Relaxed crystal structures

Li4NpO5 (I4/m), relaxed in r2SCAN:
{"group": "I4/m", "cell": {"a": 6.654, "c": 4.416}, "sites": [["Li", "8h", 0.1886, 0.4153, 0], ["Np", "2a", 0, 0, 0], ["O", "2b", 0, 0, 0.5], ["O", "8h", 0.0871, 0.7132, 0]]}

MgNi4O5 (I4/m), relaxed in r2SCAN:
{"group": "I4/m", "cell": {"a": 6.591, "c": 4.171}, "sites": [["Ni", "8h", 0.1995, 0.4006, 0], ["Mg", "2a", 0, 0, 0], ["O", "2b", 0, 0, 0.5], ["O", "8h", 0.101, 0.6998, 0]]}

ZnNi4O5 (I4/m), relaxed in r2SCAN:
{"group": "I4/m", "cell": {"a": 6.62, "c": 4.179}, "sites": [["Ni", "8h", 0.1993, 0.3991, 0], ["Zn", "2a", 0, 0, 0], ["O", "2b", 0, 0, 0.5], ["O", "8h", 0.1023, 0.6966, 0]]}

Li4WO5 (I4/m), relaxed in r2SCAN:
{"group": "I4/m", "cell": {"a": 6.6, "c": 4}, "sites": [["Li", "8h", 0.1855, 0.3993, 0], ["W", "2a", 0, 0, 0], ["O", "2b", 0, 0, 0.5], ["O", "8h", 0.0859, 0.7265, 0]]}

Li4TcO5 (I4/m), relaxed in r2SCAN:
{"group": "I4/m", "cell": {"a": 6.537, "c": 3.969}, "sites": [["Li", "8h", 0.1897, 0.3993, 0], ["Tc", "2a", 0, 0, 0], ["O", "2b", 0, 0, 0.5], ["O", "8h", 0.0877, 0.7255, 0]]}

Li4FeO5 (I4/m), relaxed in r2SCAN:
{"group": "I4/m", "cell": {"a": 6.419, "c": 3.973}, "sites": [["Li", "8h", 0.2028, 0.4112, 0], ["Fe", "2a", 0, 0, 0], ["O", "2b", 0, 0, 0.5], ["O", "8h", 0.0813, 0.7307, 0]]}

Li4TcO5 (I4/m), relaxed in HSE06:
{"group": "I4/m", "cell": {"a": 6.613, "c": 3.921}, "sites": [["Li", "8h", 0.1889, 0.3924, 0], ["Tc", "2a", 0, 0, 0], ["O", "2b", 0, 0, 0.5], ["O", "8h", 0.0844, 0.7304, 0]]}
